Relaxed point defects in GaCuLi2Cs2S4 (Ibam)

Each is one defect in a periodic cell, named by the atoms that it adds and removes. Nearby atoms may have rearranged, and its site needn't be the most stable one. Unless it was free, the lattice is the bulk crystal's, which may come from another functional.

Cu in place of one Ga atom (Cs12Cu7Ga5Li12S24, charge -1, atomic moments summing to 0.9 μB), relaxed in r2SCAN:
60
Lattice="0 11.5208 0 8.6519 5.7604 -7.0096 -8.6519 5.7604 -7.0096" pbc="T T T"
S -1.379 10.118 -11.854
S 1.382 12.927 -11.856
S -1.538 15.937 -11.792
S 1.541 18.632 -11.789
Li -2.867 8.746 -10.568
Li 2.869 14.3 -10.57
Li 2.869 8.745 -10.462
Cu -2.658 11.525 -10.518
Cu 0 11.522 -10.515
Cu 2.656 11.523 -10.514
Li -2.866 14.3 -10.46
Li 0 14.418 -10.515
Ga -2.893 17.283 -10.516
Cu 0.001 17.282 -10.515
Ga 2.897 17.283 -10.515
Li 0 20.145 -10.516
S -4.39 10.173 -9.258
S 4.391 12.87 -9.257
S 1.38 10.118 -9.176
S -1.381 12.927 -9.174
S 1.541 15.934 -9.241
S -4.258 15.955 -9.217
S -1.538 18.629 -9.238
S 4.26 18.61 -9.213
Cs -1.485 10.102 -7.095
Cs 1.487 12.942 -7.097
Cs -4.413 7.221 -6.999
Cs 1.364 7.211 -7.03
Cs -7.288 10.072 -6.99
Cs 4.239 10.063 -7.022
Cs -4.235 12.982 -7.024
Cs 7.292 12.974 -6.994
Cs -1.361 15.83 -7.026
Cs 4.418 15.823 -6.997
Cs 7.168 7.182 -6.926
Cs -7.164 15.864 -6.924
S -4.26 4.414 -4.764
S 1.538 4.419 -4.79
S -1.536 7.106 -4.787
S 4.264 7.11 -4.761
S -4.391 10.195 -4.807
S 1.347 10.169 -4.793
S -1.343 12.877 -4.79
S 4.395 12.852 -4.804
Li 0.002 2.994 -3.506
Ga -2.907 5.762 -3.506
Cu 0.002 5.761 -3.506
Ga 2.908 5.761 -3.505
Li 0.002 8.529 -3.506
Li -2.888 8.755 -3.513
Li 2.889 8.755 -3.498
Cu -2.865 11.522 -3.505
Ga 0.002 11.522 -3.506
Cu 2.865 11.523 -3.506
Li -2.888 14.29 -3.498
Li 2.889 14.29 -3.513
S -1.537 4.418 -2.225
S 1.538 7.104 -2.222
S -1.343 10.168 -2.222
S 1.346 12.875 -2.219

Ga in place of one S atom (Cs12Cu6Ga7Li12S23, charge +1), relaxed in r2SCAN:
60
Lattice="0 11.5208 0 8.6519 5.7604 -7.0096 -8.6519 5.7604 -7.0096" pbc="T T T"
S -1.581 10.086 -11.867
S -1.571 15.906 -11.801
S 1.527 18.638 -11.81
Ga 1.58 12.737 -11.559
Ga -0.445 11.698 -10.723
Li 2.897 8.777 -10.574
Cu 0.013 17.284 -10.565
Ga 2.89 17.267 -10.577
Li -0.053 20.13 -10.62
Li -2.967 8.705 -10.494
Cu -2.981 11.495 -10.5
Li -3.022 14.29 -10.507
Ga -2.906 17.272 -10.51
Cu 3.222 11.547 -10.421
Li 3.252 14.402 -10.396
Li -0.322 14.588 -10.3
S 1.367 10.516 -9.615
S 1.542 15.782 -9.38
S -1.489 18.616 -9.267
S 4.186 18.615 -9.25
S -4.469 10.157 -9.207
S 4.617 12.888 -9.164
S -4.271 15.945 -9.22
S -1.592 12.903 -9.121
Cs -4.274 7.223 -7.083
Cs 1.362 7.157 -7.052
Cs 7.015 7.195 -7.084
Cs -7.28 10.082 -6.999
Cs -1.486 10.106 -7.039
Cs 4.234 10.074 -6.976
Cs 7.303 12.946 -6.967
Cs -4.285 12.975 -6.971
Cs 1.509 12.959 -7.014
Cs -7.137 15.776 -7.049
Cs -1.363 15.821 -6.988
Cs 4.352 15.806 -7.013
S -4.113 4.42 -4.776
S 1.52 4.386 -4.793
S -1.445 7.12 -4.824
S 4.173 7.103 -4.808
S -4.335 10.198 -4.815
S 1.347 10.17 -4.806
S 4.373 12.844 -4.765
S -1.328 12.875 -4.763
Li -2.736 8.767 -3.551
Li 0.02 2.969 -3.479
Cu 0.038 5.747 -3.497
Ga 2.851 5.748 -3.503
Ga -2.711 5.761 -3.499
Li 0.039 8.535 -3.505
Li 2.854 8.748 -3.513
Cu -2.856 11.53 -3.495
Ga 0.02 11.521 -3.489
Cu 2.832 11.518 -3.483
Li -2.848 14.279 -3.469
Li 2.853 14.274 -3.479
S -1.469 4.384 -2.179
S 1.528 7.11 -2.202
S -1.326 10.17 -2.209
S 1.347 12.86 -2.151

Ga in place of one S atom (Cs12Cu6Ga7Li12S23, charge +3), loosely relaxed in r2SCAN:
60
Lattice="0 11.5208 0 8.6519 5.7604 -7.0096 -8.6519 5.7604 -7.0096" pbc="T T T"
S -1.28 10.248 -11.912
S 1.543 18.67 -11.921
S -1.468 15.951 -11.849
Ga 2.576 11.898 -11.387
Li -0.049 19.956 -10.723
Li 2.846 8.694 -10.575
Li -2.887 8.761 -10.577
Cu -2.87 11.508 -10.565
Li -2.891 14.307 -10.588
Ga -2.846 17.305 -10.57
Cu 0.055 17.342 -10.596
Ga 2.85 17.346 -10.58
Ga -0.152 11.328 -10.368
Li 2.991 14.578 -10.396
Li -0.125 14.73 -10.37
S 4.292 12.857 -9.351
S -4.367 10.217 -9.293
S -1.237 12.911 -9.323
S -4.199 15.941 -9.312
S 1.525 15.965 -9.26
S -1.481 18.669 -9.323
S 4.169 18.685 -9.263
S 1.221 9.993 -9.142
Cu 2.821 11.36 -9.023
Cs -4.318 7.305 -7.308
Cs -7.158 15.737 -7.296
Cs 7.104 7.22 -7.13
Cs -7.289 10.121 -7.108
Cs -4.241 12.984 -7.08
Cs 7.247 12.971 -7.07
Cs 1.347 7.18 -6.967
Cs -1.396 15.898 -7.048
Cs 4.368 15.869 -7.018
Cs -1.569 10.103 -6.925
Cs 4.327 9.952 -6.728
Cs 1.416 13.12 -6.745
S -4.424 4.57 -4.886
S 1.494 4.44 -4.769
S -1.59 7.133 -4.838
S 4.261 7.091 -4.798
S -4.473 10.191 -4.848
S 1.325 10.203 -4.788
S -1.43 12.898 -4.773
S 4.424 12.886 -4.814
Li -2.836 8.858 -3.677
Ga -2.862 5.763 -3.606
Li -0.038 3.013 -3.503
Cu -0.035 5.781 -3.534
Ga 2.872 5.774 -3.529
Li -0.016 8.547 -3.541
Li 2.871 8.748 -3.537
Ga -0.047 11.539 -3.517
Cu 2.876 11.541 -3.526
Cu -2.968 11.55 -3.51
Li -2.91 14.266 -3.476
Li 2.878 14.32 -3.522
S -1.643 4.441 -2.274
S 1.497 7.108 -2.275
S -1.429 10.182 -2.267
S 1.327 12.881 -2.241

Ga in place of one S atom (Cs12Cu6Ga7Li12S23, charge -1), loosely relaxed in r2SCAN:
60
Lattice="0 11.5208 0 8.6519 5.7604 -7.0096 -8.6519 5.7604 -7.0096" pbc="T T T"
Ga 1.41 13.064 -11.994
S -1.391 10.068 -11.833
S -1.641 15.927 -11.821
S 1.512 18.636 -11.799
Cu 3.097 11.868 -10.955
Li -2.903 8.714 -10.563
Cu -0.033 17.243 -10.586
Ga 2.871 17.274 -10.564
Ga 0.159 11.522 -10.532
Li -2.965 14.245 -10.455
Li 3.137 14.372 -10.491
Li -0.255 14.481 -10.51
Ga -2.968 17.254 -10.531
Li -0.066 20.04 -10.479
Li 2.802 8.827 -10.427
Cu -2.591 11.435 -10.425
S 1.515 15.814 -9.379
S -4.397 10.193 -9.279
S -1.564 18.549 -9.266
S 4.53 12.881 -9.201
S -4.315 15.924 -9.221
S 4.198 18.587 -9.223
S 1.174 9.974 -9.052
S -1.453 12.919 -9.102
Cs -4.302 7.281 -7.129
Cs -7.287 10.192 -7.093
Cs 1.501 12.925 -7.13
Cs 1.326 7.124 -7.049
Cs 7.015 7.221 -7.012
Cs -1.556 10.097 -7.002
Cs 4.178 10.064 -7.041
Cs -4.274 12.986 -7.001
Cs 7.293 12.974 -6.974
Cs -1.369 15.803 -7.016
Cs 4.402 15.813 -6.981
Cs -7.136 15.868 -6.954
S 1.528 4.403 -4.789
S -1.505 7.101 -4.81
S 4.214 7.126 -4.816
S -4.336 10.234 -4.807
S 1.324 10.184 -4.809
S -1.337 12.894 -4.761
S 4.342 12.86 -4.802
S -4.177 4.368 -4.748
Li 2.858 8.76 -3.55
Li 0.005 2.992 -3.493
Ga -2.827 5.754 -3.5
Cu 0.019 5.766 -3.516
Ga 2.906 5.78 -3.536
Li 0.013 8.542 -3.521
Li -2.807 8.758 -3.52
Cu -2.849 11.531 -3.482
Ga 0.008 11.534 -3.495
Cu 2.826 11.529 -3.503
Li -2.882 14.268 -3.455
Li 2.865 14.299 -3.504
S 1.537 7.137 -2.251
S -1.505 4.407 -2.202
S -1.325 10.17 -2.208
S 1.34 12.881 -2.194

Ga in place of one S atom (Cs12Cu6Ga7Li12S23, charge -3), loosely relaxed in r2SCAN:
60
Lattice="0 11.5208 0 8.6519 5.7604 -7.0096 -8.6519 5.7604 -7.0096" pbc="T T T"
Ga 1.457 13.068 -12.187
S -1.555 9.921 -11.955
S -1.588 15.905 -11.729
S 1.518 18.644 -11.725
Li -0.092 8.65 -10.497
Li -3.01 8.812 -10.544
Cu -1.451 11.561 -10.524
Ga 1.034 11.591 -10.491
Cu -0.019 17.248 -10.479
Ga -2.966 17.255 -10.514
Ga 2.867 17.278 -10.467
Li 2.845 8.832 -10.437
Li -2.994 14.198 -10.439
Li 2.976 14.168 -10.386
Li -0.072 14.346 -10.366
S -1.589 18.599 -9.265
S -4.593 10.137 -9.218
S -4.368 15.946 -9.234
S 1.521 15.966 -9.167
S 4.234 18.622 -9.178
S 4.657 12.981 -9
S 1.305 9.915 -8.927
S -1.587 13.058 -8.94
Cs -4.332 7.319 -7.246
Cs -1.617 10.14 -7.067
Cs 1.47 12.94 -7.089
Cs -7.265 15.73 -7.095
Cs 1.271 7.158 -6.971
Cs 4.23 10.071 -6.99
Cs -7.367 10.208 -7.035
Cs -4.359 12.963 -6.985
Cs 4.341 15.84 -6.962
Cs -1.374 15.859 -7.034
Cs 7.033 7.151 -6.927
Cs 7.302 12.935 -6.879
S -4.007 4.234 -4.793
S 1.464 4.413 -4.8
S -1.582 7.117 -4.799
S 4.079 7.188 -4.837
S 1.256 10.172 -4.818
S 4.297 12.831 -4.773
S -1.382 12.901 -4.78
S -4.41 10.209 -4.744
Cu -5.483 5.845 -4.566
Li 2.793 8.761 -3.556
Li -0.042 3.014 -3.499
Cu -0.062 5.767 -3.513
Ga 2.889 5.776 -3.533
Li -0.064 8.535 -3.524
Li -2.886 8.765 -3.482
Cu -2.909 11.537 -3.496
Ga -0.05 11.538 -3.518
Cu 2.759 11.517 -3.519
Li 2.778 14.298 -3.502
Ga -2.944 5.815 -3.442
Li -2.834 14.252 -3.383
S 1.47 7.13 -2.264
S -1.538 4.426 -2.171
S -1.377 10.184 -2.234
S 1.269 12.884 -2.232

Ga in place of one S atom (Cs12Cu6Ga7Li12S23, charge +2, atomic moments summing to 0.6 μB), loosely relaxed in r2SCAN:
60
Lattice="0 11.5208 0 8.6519 5.7604 -7.0096 -8.6519 5.7604 -7.0096" pbc="T T T"
S -1.248 10.212 -11.855
S 1.543 18.678 -11.893
S -1.481 15.924 -11.846
Ga 2.452 12.217 -11.629
Li -2.852 8.762 -10.58
Cu -2.802 11.504 -10.559
Li -2.87 14.261 -10.565
Ga -2.85 17.275 -10.566
Cu 0.057 17.323 -10.605
Ga 2.864 17.36 -10.574
Li -0.027 19.993 -10.624
Li 2.803 8.739 -10.5
Ga 0.118 11.377 -10.461
Li 3.042 14.596 -10.432
Li -0.117 14.677 -10.368
S -4.366 10.212 -9.3
Cu 2.728 11.374 -9.338
S -1.211 12.845 -9.346
S 4.261 12.885 -9.284
S -4.205 15.914 -9.304
S 1.543 15.949 -9.278
S -1.475 18.617 -9.312
S 4.183 18.679 -9.247
S 1.212 9.91 -9.002
Cs -4.256 7.317 -7.355
Cs -7.174 15.72 -7.262
Cs 7.096 7.206 -7.08
Cs -7.268 10.11 -7.089
Cs -4.241 12.993 -7.09
Cs -1.565 10.128 -6.967
Cs 7.245 12.96 -7.045
Cs -1.408 15.864 -7.021
Cs 4.385 15.856 -6.986
Cs 1.34 7.134 -6.945
Cs 4.274 9.972 -6.787
Cs 1.438 13.066 -6.794
S -4.429 10.247 -4.853
S 1.49 4.416 -4.768
S -4.535 4.631 -4.843
S -1.609 7.124 -4.828
S 4.255 7.083 -4.797
S 1.313 10.196 -4.767
S -1.411 12.913 -4.767
S 4.417 12.871 -4.794
Li -2.849 8.849 -3.665
Ga -2.956 5.801 -3.587
Li -0.05 3.017 -3.488
Cu -0.05 5.772 -3.533
Ga 2.876 5.762 -3.533
Li -0.029 8.536 -3.532
Li 2.872 8.737 -3.539
Ga -0.051 11.539 -3.5
Cu 2.867 11.53 -3.514
Cu -2.941 11.566 -3.5
Li -2.941 14.288 -3.489
Li 2.875 14.31 -3.513
S -1.675 4.462 -2.295
S 1.496 7.095 -2.273
S -1.426 10.174 -2.25
S 1.321 12.877 -2.219

Ga in place of one S atom (Cs12Cu6Ga7Li12S23, charge -2, atomic moments summing to 0.4 μB), loosely relaxed in r2SCAN:
60
Lattice="0 11.5208 0 8.6519 5.7604 -7.0096 -8.6519 5.7604 -7.0096" pbc="T T T"
Ga 1.404 13.111 -12.125
S -1.388 9.985 -11.867
S -1.604 15.921 -11.767
S 1.515 18.629 -11.745
Cu 3.038 11.645 -11.339
Ga 0.596 11.444 -10.633
Li -2.935 8.776 -10.533
Li 3.004 14.278 -10.452
Cu -0.022 17.23 -10.516
Ga -2.962 17.263 -10.527
Ga 2.865 17.27 -10.488
Li -0.062 20.034 -10.452
Li 2.836 8.807 -10.415
Cu -1.904 11.547 -10.424
Li -2.995 14.254 -10.429
Li -0.167 14.401 -10.411
S -4.494 10.148 -9.236
S 1.524 15.913 -9.214
S -4.353 15.957 -9.239
S -1.581 18.573 -9.247
S 4.222 18.606 -9.186
S 4.555 12.918 -9.132
S 1.23 9.926 -8.995
S -1.586 13.085 -8.924
Cs -4.326 7.297 -7.183
Cs -7.324 10.213 -7.067
Cs 1.474 12.929 -7.116
Cs -7.169 15.786 -7.095
Cs 1.308 7.144 -6.984
Cs 7.043 7.193 -6.965
Cs -1.594 10.128 -7.02
Cs 4.205 10.08 -7.007
Cs -4.338 12.971 -6.965
Cs 4.391 15.828 -6.955
Cs -1.378 15.858 -6.996
Cs 7.291 12.961 -6.933
S -4.086 4.297 -4.752
S 1.512 4.415 -4.788
S -1.545 7.11 -4.793
S 4.153 7.166 -4.823
S -4.39 10.21 -4.756
S 1.285 10.185 -4.817
S -1.372 12.897 -4.762
S 4.333 12.866 -4.794
Li 2.826 8.765 -3.567
Li -0.012 3.005 -3.501
Ga -2.872 5.777 -3.454
Cu -0.008 5.768 -3.516
Ga 2.932 5.775 -3.526
Li -0.025 8.536 -3.526
Li -2.864 8.751 -3.49
Cu -2.89 11.526 -3.478
Ga -0.027 11.54 -3.507
Cu 2.801 11.539 -3.522
Li 2.829 14.306 -3.494
Li -2.853 14.254 -3.404
S 1.515 7.134 -2.267
S -1.51 4.416 -2.175
S -1.352 10.171 -2.219
S 1.301 12.885 -2.222

Ga in place of one S atom (Cs12Cu6Ga7Li12S23, charge -4, atomic moments summing to 0.6 μB), relaxed in r2SCAN:
60
Lattice="0 11.5208 0 8.6519 5.7604 -7.0096 -8.6519 5.7604 -7.0096" pbc="T T T"
Ga 1.637 13.014 -12.129
S -1.421 9.957 -11.928
S -1.607 15.857 -11.749
S 1.444 18.494 -11.736
Li -2.958 8.815 -10.574
Li 2.822 20.192 -10.571
Cu -1.311 11.593 -10.503
Ga -2.954 17.248 -10.525
Cu -0.062 17.176 -10.472
Ga 2.861 17.231 -10.453
Li -0.06 20.08 -10.502
Ga 1.185 11.5 -10.438
Li -2.98 14.203 -10.414
Li -0.027 14.322 -10.369
Li 3.077 14.159 -10.257
S -4.602 10.066 -9.288
S -1.585 18.591 -9.259
S -4.343 15.964 -9.241
S 4.22 18.612 -9.193
S 1.499 15.932 -9.144
S 1.354 9.809 -8.935
S -1.532 13.085 -8.929
S 4.69 13.377 -8.674
Cs -4.257 7.307 -7.175
Cs -7.412 10.133 -7.099
Cs 4.249 10.141 -7.07
Cs -4.382 12.693 -7.13
Cs -7.199 15.671 -7.115
Cs 7.083 7.199 -6.959
Cs -1.536 10.141 -7.034
Cs 1.49 13.012 -7.049
Cs 1.255 7.143 -6.948
Cs 7.343 12.942 -6.891
Cs -1.524 15.86 -6.914
Cs 4.355 16.001 -6.825
S -4.412 15.219 -5.287
S 1.41 4.439 -4.767
S 4.061 7.242 -4.806
S -1.56 7.315 -4.793
S 1.311 10.225 -4.814
S 4.346 12.847 -4.779
S -1.36 12.904 -4.782
S -4.395 10.171 -4.707
Cu -5.309 5.609 -4.568
Li -2.994 14.368 -3.611
Cu -0.305 5.832 -3.507
Ga 2.859 5.776 -3.542
Li -0.046 8.602 -3.534
Li 2.794 8.792 -3.53
Cu -2.893 11.582 -3.487
Ga -0.008 11.59 -3.507
Cu 2.802 11.552 -3.504
Li 2.765 14.29 -3.546
Li -0.122 3.061 -3.448
Ga -3.319 6.121 -3.402
Li -2.832 8.873 -3.369
S -1.691 4.454 -2.256
S 1.439 7.107 -2.291
S -1.314 10.27 -2.196
S 1.311 12.928 -2.203

Ga in place of one Li atom (Cs12Cu6Ga7Li11S24, charge +2), loosely relaxed in r2SCAN:
60
Lattice="0 11.5208 0 8.6519 5.7604 -7.0096 -8.6519 5.7604 -7.0096" pbc="T T T"
S -1.336 10.246 -11.782
S 1.18 13.125 -11.798
S -1.448 15.881 -11.762
S 1.496 18.627 -11.838
Cu -3.106 11.311 -10.845
Ga 2.878 17.283 -10.612
Cu -0.053 17.488 -10.565
Li -2.858 8.711 -10.493
Li 2.861 8.703 -10.529
Ga 0.001 11.558 -10.516
Li -2.973 14.243 -10.499
Li 2.98 14.241 -10.521
Ga 0.005 14.626 -10.514
Li 0 20.113 -10.51
Ga -2.883 17.295 -10.404
Cu 3.111 11.298 -10.175
S -4.378 10.19 -9.255
S 1.453 15.874 -9.269
S 1.335 10.245 -9.247
S 4.435 12.883 -9.187
S -1.174 13.125 -9.226
S -4.206 15.904 -9.212
S -1.501 18.637 -9.176
S 4.159 18.569 -9.247
Cs 7.075 7.201 -7.13
Cs -7.265 10.094 -7.147
Cs 7.311 12.989 -7.064
Cs -4.405 7.218 -7.008
Cs 1.346 7.226 -6.966
Cs 4.256 10.041 -6.97
Cs -1.519 10.092 -6.963
Cs -4.247 12.977 -7.004
Cs 4.406 15.8 -7.04
Cs -7.131 15.851 -7.049
Cs 1.58 12.964 -6.894
Cs -1.383 15.853 -6.867
S -4.27 4.425 -4.759
S 1.54 4.41 -4.788
S -1.536 7.118 -4.778
S 4.221 7.131 -4.827
S -4.443 10.143 -4.808
S 1.364 10.175 -4.781
S 4.498 12.814 -4.767
S -1.371 12.857 -4.772
Li 0.002 2.979 -3.505
Ga -2.858 5.766 -3.494
Cu 0.004 5.761 -3.503
Ga 2.863 5.768 -3.513
Li 0.002 8.538 -3.505
Li -2.858 8.752 -3.507
Li 2.861 8.755 -3.504
Cu -2.898 11.507 -3.513
Ga 0.002 11.517 -3.503
Cu 2.895 11.511 -3.499
Li -2.906 14.278 -3.492
Li 2.908 14.283 -3.511
S -1.535 4.407 -2.221
S 1.539 7.12 -2.229
S -1.36 10.172 -2.23
S 1.375 12.858 -2.234

Ga in place of one Cu atom (Cs12Cu5Ga7Li12S24, charge +2), relaxed in r2SCAN:
60
Lattice="0 11.5208 0 8.6519 5.7604 -7.0096 -8.6519 5.7604 -7.0096" pbc="T T T"
S -1.352 10.167 -11.822
S -1.49 15.916 -11.79
S 1.548 18.627 -11.82
S 1.427 12.802 -11.743
Li -0.019 20.004 -10.607
Li -2.894 8.74 -10.51
Cu -2.921 11.519 -10.519
Ga -0.153 11.521 -10.517
Ga 2.883 11.521 -10.518
Li -2.894 14.3 -10.524
Li 2.886 14.453 -10.516
Ga -2.851 17.281 -10.517
Cu 0.021 17.281 -10.517
Ga 2.884 17.282 -10.518
Li 2.888 20.111 -10.521
Li -0.021 14.558 -10.426
S 1.427 10.24 -9.293
S 4.341 12.795 -9.292
S -4.408 10.176 -9.239
S -1.352 12.874 -9.212
S -4.216 15.943 -9.241
S 1.548 15.937 -9.215
S -1.49 18.646 -9.245
S 4.222 18.626 -9.216
Cs -4.384 7.252 -7.154
Cs 7.119 7.194 -7.05
Cs -7.151 15.791 -7.149
Cs 1.376 7.202 -6.989
Cs -7.275 10.079 -7.036
Cs -1.533 10.087 -6.975
Cs -4.259 12.961 -7.041
Cs 7.301 12.956 -6.98
Cs -1.351 15.846 -7.045
Cs 4.393 15.84 -6.985
Cs 4.268 10.03 -6.872
Cs 1.501 13.011 -6.877
S 1.524 4.416 -4.789
S -1.531 7.117 -4.811
S 4.244 7.105 -4.787
S -4.43 10.176 -4.81
S 1.335 10.184 -4.785
S -1.391 12.887 -4.778
S 4.436 12.859 -4.783
S -4.311 4.487 -4.735
Li -2.863 8.798 -3.598
Li 0.013 2.98 -3.515
Ga -2.728 5.76 -3.508
Cu 0.04 5.76 -3.508
Ga 2.883 5.76 -3.508
Li 0.013 8.54 -3.501
Li 2.884 8.749 -3.508
Cu -2.905 11.521 -3.508
Ga -0.03 11.521 -3.508
Cu 2.884 11.52 -3.508
Li 2.885 14.292 -3.508
Li -2.861 14.243 -3.418
S -1.531 4.404 -2.205
S 1.523 7.104 -2.227
S -1.391 10.155 -2.238
S 1.335 12.857 -2.23

Ga in place of one Cu atom (Cs12Cu5Ga7Li12S24, charge +1, atomic moments summing to 0.7 μB), relaxed in r2SCAN:
60
Lattice="0 11.5208 0 8.6519 5.7604 -7.0096 -8.6519 5.7604 -7.0096" pbc="T T T"
S -1.399 10.163 -11.838
S 1.256 12.882 -11.783
S -1.525 15.927 -11.788
S 1.54 18.63 -11.808
Li -0.046 20.019 -10.578
Li 2.888 8.646 -10.518
Li -2.904 8.746 -10.517
Cu -2.922 11.52 -10.518
Ga -0.168 11.521 -10.518
Ga 2.885 11.522 -10.519
Li -2.904 14.295 -10.518
Li 2.887 14.396 -10.517
Li -0.047 14.543 -10.456
Ga -2.884 17.281 -10.518
Cu 0.009 17.281 -10.517
Ga 2.886 17.281 -10.518
S 1.258 10.161 -9.254
S 4.513 12.879 -9.25
S -4.421 10.171 -9.231
S -1.399 12.878 -9.197
S -4.238 15.933 -9.233
S 1.54 15.932 -9.226
S -1.526 18.635 -9.247
S 4.232 18.628 -9.225
Cs -4.388 7.228 -7.093
Cs -7.148 15.815 -7.091
Cs 1.37 7.203 -7.006
Cs 7.101 7.202 -7.049
Cs -7.283 10.078 -7.019
Cs -1.55 10.08 -6.977
Cs -4.254 12.964 -7.022
Cs 7.316 12.963 -6.98
Cs -1.337 15.839 -7.045
Cs 4.399 15.838 -7.003
Cs 4.265 10.053 -6.932
Cs 1.504 12.988 -6.935
S -4.141 4.403 -4.773
S 1.538 4.411 -4.796
S -1.484 7.119 -4.826
S 4.231 7.11 -4.794
S -4.42 10.173 -4.801
S 1.356 10.174 -4.795
S -1.355 12.876 -4.778
S 4.415 12.868 -4.792
Li -2.836 8.783 -3.568
Li 0.022 2.985 -3.509
Ga -2.715 5.76 -3.507
Cu 0.041 5.76 -3.508
Ga 2.884 5.76 -3.508
Li 0.022 8.536 -3.508
Li 2.885 8.748 -3.509
Cu -2.891 11.521 -3.508
Ga 0.004 11.521 -3.509
Cu 2.884 11.52 -3.508
Li 2.885 14.293 -3.507
Li -2.836 14.259 -3.448
S -1.484 4.401 -2.19
S 1.537 7.109 -2.22
S -1.355 10.166 -2.238
S 1.356 12.867 -2.221

One Li vacancy (Cs32Cu16Ga16Li31S64, charge -1), relaxed in r2SCAN:
159
Lattice="-11.5358 11.5208 0 11.5358 11.5208 0 0 11.5208 -14.0192" pbc="T T T"
Cs -1.35 18.725 -14.007
Cs 4.402 18.719 -14.004
Cs -10.013 21.565 -14.007
Cs 1.534 21.592 -14.013
Cs 7.31 21.602 -14.003
Cs -7.309 24.479 -13.998
Cs 4.255 24.492 -14.017
Cs -4.425 27.348 -14.014
Cs 7.151 27.354 -13.998
Cs -1.36 30.256 -14.011
Cs -1.491 12.981 -13.936
Cs 1.324 15.805 -13.898
S 1.405 12.763 -11.859
S 4.225 15.945 -11.782
S -1.559 15.995 -11.835
S 1.551 18.645 -11.781
S 7.307 18.625 -11.798
S -4.265 18.668 -11.808
S -7.085 21.661 -11.806
S -1.348 21.704 -11.798
S 4.418 21.706 -11.802
S 10.178 21.692 -11.777
S -4.422 24.389 -11.797
S 1.356 24.396 -11.795
S 7.145 24.396 -11.776
S -1.532 27.453 -11.796
S 4.244 27.45 -11.791
S 1.535 30.142 -11.793
Ga -2.884 17.301 -10.555
Cu -8.634 23.018 -10.56
Cu -2.905 11.499 -10.458
Ga 0.003 11.584 -10.508
Li -2.705 14.302 -10.501
Li 2.71 14.304 -10.524
Li -5.721 14.512 -10.507
Li 5.728 14.51 -10.517
Cu 0.006 17.178 -10.516
Ga -8.643 17.28 -10.512
Cu -5.75 17.285 -10.51
Ga 2.892 17.301 -10.466
Cu 5.757 17.286 -10.512
Ga 8.65 17.279 -10.51
Li 0.003 20.032 -10.514
Li -5.763 20.055 -10.503
Li 5.771 20.058 -10.52
Li -8.648 20.275 -10.511
Li -2.888 20.274 -10.515
Li 2.895 20.275 -10.51
Li 8.656 20.273 -10.506
Ga -5.777 23.04 -10.511
Cu -2.887 23.046 -10.518
Ga 0.002 23.046 -10.514
Cu 2.894 23.049 -10.507
Ga 5.785 23.042 -10.513
Li -2.893 25.812 -10.517
Li 2.9 25.813 -10.509
Li 0.004 26.035 -10.512
Cu 0.004 28.805 -10.511
Li 0.004 31.598 -10.51
S 1.364 10.165 -9.236
S -1.404 12.763 -9.162
S 4.403 12.871 -9.244
S -4.218 15.945 -9.242
S 7.299 15.928 -9.233
S 1.565 15.995 -9.188
S -7.299 18.625 -9.222
S -1.543 18.646 -9.245
S 10.008 18.619 -9.228
S 4.271 18.67 -9.216
S -4.411 21.704 -9.222
S 1.354 21.704 -9.231
S 7.09 21.663 -9.212
S -1.35 24.395 -9.231
S 4.43 24.39 -9.226
S 1.539 27.452 -9.227
Cs 1.495 12.981 -7.088
Cs -1.319 15.804 -7.128
Cs 1.367 7.211 -7.01
Cs -1.521 10.047 -7.009
Cs 4.233 10.077 -7.019
Cs -4.217 12.961 -7.023
Cs -7.109 15.831 -7.009
Cs 4.392 15.834 -7.028
Cs -4.397 18.719 -7.021
Cs 1.356 18.729 -7.02
Cs 7.122 18.723 -7.005
Cs -1.528 21.591 -7.013
Cs 4.244 21.591 -7.003
Cs -4.249 24.491 -7.008
Cs 1.529 24.491 -6.999
Cs -1.357 27.349 -7.001
S -1.532 7.099 -4.781
S -4.416 10.17 -4.781
S 1.355 10.169 -4.78
S -7.118 12.865 -4.781
S -1.347 12.864 -4.781
S 4.419 12.862 -4.782
S -10.002 15.928 -4.783
S -4.233 15.928 -4.786
S 1.531 15.928 -4.784
S 7.303 15.927 -4.781
S -7.303 18.621 -4.778
S -1.533 18.621 -4.79
S 4.232 18.624 -4.781
S -4.418 21.69 -4.785
S 1.348 21.691 -4.782
S -1.35 24.384 -4.786
Li 0.002 2.984 -3.494
Ga -2.882 5.752 -3.498
Cu 0.003 5.751 -3.495
Ga 2.882 5.752 -3.495
Li 0.004 8.523 -3.499
Li -2.881 8.745 -3.501
Li 2.885 8.744 -3.497
Cu -8.652 11.518 -3.5
Ga -5.766 11.517 -3.501
Cu -2.881 11.519 -3.503
Ga 0.004 11.519 -3.505
Cu 2.888 11.516 -3.502
Ga 5.771 11.517 -3.501
Li -8.653 14.288 -3.494
Li -2.882 14.289 -3.51
Li 2.881 14.285 -3.51
Li 8.656 14.284 -3.496
Li -5.767 14.507 -3.5
Li -0.001 14.507 -3.509
Li 5.769 14.504 -3.501
Cu -5.769 17.271 -3.501
Ga -2.882 17.275 -3.508
Cu -0.004 17.273 -3.508
Ga 2.881 17.274 -3.506
Cu 5.767 17.275 -3.503
Li -5.767 20.045 -3.503
Li -0.002 20.045 -3.505
Li 5.768 20.047 -3.503
Li -2.883 20.265 -3.505
Li 2.882 20.267 -3.501
Cu -2.882 23.036 -3.502
Ga -0.001 23.038 -3.5
S -1.532 4.406 -2.22
S -4.233 7.102 -2.224
S 1.534 7.099 -2.214
S -7.117 10.169 -2.222
S -1.344 10.171 -2.222
S 4.423 10.169 -2.219
S -10.186 12.862 -2.223
S -4.415 12.866 -2.222
S 1.355 12.864 -2.219
S 7.121 12.862 -2.221
S -7.302 15.927 -2.217
S -1.534 15.929 -2.22
S 4.232 15.928 -2.224
S -4.233 18.622 -2.224
S 1.532 18.621 -2.224
S -1.351 21.69 -2.223
Cs -7.12 7.205 0.001
Cs -4.241 10.072 -0.001
Cs -1.526 12.97 -0.008
Cs 1.361 15.832 -0.004
